Relaxed point defects in TaMg2Au3O6 (C2/m)

Each is one defect in a periodic cell, named by the atoms that it adds and removes. Nearby atoms may have rearranged, and its site needn't be the most stable one. Unless it was free, the lattice is the bulk crystal's, which may come from another functional.

Mg in place of one Ta atom (Au18Mg13O36Ta5, charge -3), loosely relaxed in r2SCAN:
72
Lattice="-7.1809 0 6.1647 -5.3841 9.3111 -0.0001 -8.9713 0 -6.1652" pbc="T T T"
O -9.885 1.575 -5.134
O -12.509 6.116 -5.122
Au -9.872 1.543 -3.128
Au -12.564 3.094 -3.095
Au -7.184 3.097 -3.06
Au -9.867 4.647 -3.089
Au -12.558 6.203 -3.063
Au -15.261 7.756 -3.134
Au -9.87 7.759 -3.082
Au -12.538 9.305 -3.123
O -12.454 0.004 -1.031
O -7.113 0 -1.025
O -1.821 0.002 -1.04
O -9.895 1.483 -1.032
O -4.545 1.503 -1.011
O -15.233 1.589 -1.029
O -7.217 3.148 -0.997
O -12.584 3.165 -1.017
O -15.185 4.672 -1.013
O -9.805 4.655 -1.016
O -4.425 4.653 -1.009
O -7.247 6.109 -1.049
O -17.976 6.157 -1.004
O -12.586 6.165 -0.995
O -15.277 7.826 -1.034
O -9.924 7.805 -1.006
Ta -5.387 0.002 0.003
Mg -0.001 0 0
Mg -13.53 1.501 0.004
Mg -8.078 1.542 -0.002
Mg -2.62 1.512 -0.007
Mg -16.16 3.016 0.001
Mg -10.766 3.096 -0.019
Mg -5.383 3.098 0.007
Ta -13.471 4.634 -0.018
Ta -8.067 4.675 0.014
Mg -16.154 6.212 -0.011
Mg -10.772 6.214 0.015
Mg -5.378 6.293 -0.005
Mg -18.918 7.799 0.004
Mg -13.46 7.768 -0.001
Mg -8.008 7.808 -0.008
Ta -16.15 9.308 -0.006
O -11.613 1.506 1.002
O -6.26 1.485 1.03
O -8.952 3.146 0.992
O -14.29 3.201 1.045
O -3.56 3.152 0.998
O -6.353 4.639 1.008
O -17.112 4.656 1.004
O -11.733 4.655 1.011
O -8.953 6.145 1.012
O -14.321 6.161 0.992
O -6.304 7.721 1.024
O -16.993 7.807 1.007
O -11.643 7.827 1.029
O -19.717 9.308 1.037
O -14.425 9.31 1.022
O -9.084 9.307 1.028
Au -9.001 0.008 3.12
Au -3.593 0.001 3.081
Au -11.667 1.556 3.078
Au -6.28 1.556 3.129
Au -8.98 3.11 3.06
Au -11.671 4.664 3.084
Au -6.284 4.656 3.08
Au -14.354 6.214 3.056
Au -8.974 6.218 3.09
Au -11.667 7.769 3.125
O -9.027 3.193 5.119
O -11.652 7.734 5.131
Ta -9.873 4.656 6.162
